Relaxed surfaces of Ga2AlSb3 (I-4m2)

Miller indices refer to the conventional cell with roughly a = 4.3 Å, c = 18.4 Å. A slab's termination, or an adsorbate's site, needn't be the most stable one. Unless it was free, the lattice is the bulk crystal's, which may come from another functional.

A (116) slab (5 Al, 10 Ga and 15 Sb atoms), relaxed in r2SCAN:
30
Lattice="6.1477 0 0 0 13.041 0 0 0 22.9894" pbc="T T F"
Sb 1.62 2.167 6.905
Sb 1.597 6.511 6.878
Sb 1.638 10.886 6.9
Ga 0.33 0 7.659
Ga 0.332 4.336 7.658
Al 0.349 8.706 7.661
Al 2.905 6.528 9.223
Ga 2.913 2.163 9.257
Sb 4.454 4.343 9.325
Sb 4.462 8.703 9.329
Ga 2.914 10.874 9.259
Sb 4.465 13.04 9.342
Sb 1.438 2.168 11.5
Al 6.021 4.347 11.495
Sb 1.438 6.525 11.489
Ga 6.032 8.696 11.492
Sb 1.433 10.867 11.495
Ga 6.032 13.038 11.497
Sb 4.465 8.695 13.648
Sb 4.454 4.351 13.665
Ga 2.913 6.53 13.733
Ga 2.914 10.86 13.731
Sb 4.462 13.031 13.66
Al 2.905 2.166 13.766
Ga 0.332 4.358 15.332
Ga 0.33 8.693 15.33
Al 0.349 13.028 15.328
Sb 1.597 2.182 16.111
Sb 1.62 6.526 16.084
Sb 1.638 10.848 16.09

A (100) slab (5 Al, 10 Ga and 15 Sb atoms), relaxed in r2SCAN:
30
Lattice="4.3471 0 0 0 18.4424 0 0 0 22.9741" pbc="T T F"
Sb 2.174 4.53 6.899
Sb 2.174 10.696 6.881
Sb 2.174 16.802 6.877
Al 0 18.095 7.636
Ga 0 5.811 7.654
Ga 0 11.964 7.658
Ga 2.174 3.237 9.245
Al 2.174 9.385 9.231
Ga 2.174 15.525 9.24
Sb 0 1.689 9.312
Sb 0 7.828 9.329
Sb 0 13.981 9.33
Al 0 0.122 11.487
Sb 2.174 4.709 11.487
Ga 0 6.256 11.487
Sb 2.174 10.864 11.487
Ga 0 12.416 11.487
Sb 2.174 16.999 11.487
Sb 0 7.828 13.645
Sb 0 13.981 13.644
Sb 0 1.689 13.663
Ga 2.174 3.237 13.729
Al 2.174 9.385 13.743
Ga 2.174 15.525 13.735
Ga 0 5.811 15.32
Ga 0 11.964 15.316
Al 0 18.095 15.339
Sb 2.174 4.53 16.075
Sb 2.174 10.696 16.093
Sb 2.174 16.802 16.097

A (001) slab (4 Al, 8 Ga and 12 Sb atoms), relaxed in r2SCAN with the first 14 atoms held:
24
Lattice="6.1477 0 0 0 6.1477 0 0 0 32.7224" pbc="T T F"
Sb 1.537 1.537 11.731
Sb 4.611 4.611 11.731
Al 0 0 13.278
Al 3.074 3.074 13.278
Sb 4.611 1.537 14.826
Sb 1.537 4.611 14.826
Ga 3.074 0 16.361
Ga 0 3.074 16.361
Sb 1.537 1.537 17.889
Sb 4.611 4.611 17.889
Ga 0 0 19.417
Ga 3.074 3.074 19.417
Sb 4.611 1.537 20.952
Sb 1.537 4.611 20.952
Ga 0 0 8.42
Sb 4.38 1.768 8.535
Sb 1.768 4.38 8.535
Ga 3.074 0 10.17
Ga 0 3.074 10.17
Al 3.074 0 22.52
Al 0 3.074 22.52
Sb 1.307 1.307 24.168
Ga 3.074 3.074 24.225
Sb 4.84 4.84 24.168

A (112) slab (10 Al, 20 Ga and 30 Sb atoms), relaxed in r2SCAN with the first 24 atoms held:
60
Lattice="9.72 0 0 0 12.2953 0 0 0 28.8604" pbc="T T F"
Ga 4.851 3.074 11.997
Sb 0.01 4.611 12.004
Ga 4.851 9.222 11.997
Sb 0.01 10.758 12.004
Al 7.776 0 12.972
Sb 2.916 1.537 12.972
Al 7.776 6.148 12.972
Sb 2.916 7.685 12.972
Ga 0.98 3.074 13.947
Sb 5.822 4.611 13.941
Ga 0.98 9.222 13.947
Sb 5.822 10.758 13.941
Ga 3.879 0 14.913
Sb 8.758 1.537 14.92
Ga 3.879 6.148 14.913
Sb 8.758 7.685 14.92
Al 6.804 3.074 15.888
Sb 1.944 4.611 15.888
Al 6.804 9.222 15.888
Sb 1.944 10.758 15.888
Ga 0.008 0 16.863
Sb 4.849 1.537 16.857
Ga 0.008 6.148 16.863
Sb 4.849 7.685 16.857
Sb 5.467 2.049 7.151
Sb 7.39 4.161 7.821
Sb 7.617 10.605 7.883
Al 0.29 11.56 8.101
Ga 3.402 2.727 8.557
Ga 1.988 9.779 8.68
Sb 0.825 7.471 8.842
Ga 6.011 0.122 8.996
Sb 1.042 1.62 9.055
Ga 6.081 5.664 9.489
Al 8.788 9.234 9.915
Al 8.685 3.138 9.995
Sb 3.996 10.838 10.024
Sb 3.755 4.725 10.184
Ga 1.993 0.008 11.045
Ga 1.779 6.33 11.01
Sb 6.835 7.702 10.998
Sb 6.837 1.542 11.072
Ga 2.861 3.074 17.815
Sb 7.743 4.616 17.789
Ga 3.087 9.412 17.85
Sb 7.744 10.776 17.862
Sb 1.105 7.805 18.668
Sb 0.865 1.609 18.844
Al 5.794 0.013 18.949
Al 5.895 6.212 18.864
Ga 8.495 8.736 19.369
Sb 3.818 4.692 19.798
Ga 8.576 3.197 19.864
Sb 4.04 10.544 20.025
Ga 2.877 0.557 20.188
Ga 1.459 5.803 20.295
Al 4.575 2.339 20.758
Sb 6.968 1.386 20.978
Sb 7.186 7.236 21.04
Sb 9.115 5.129 21.705
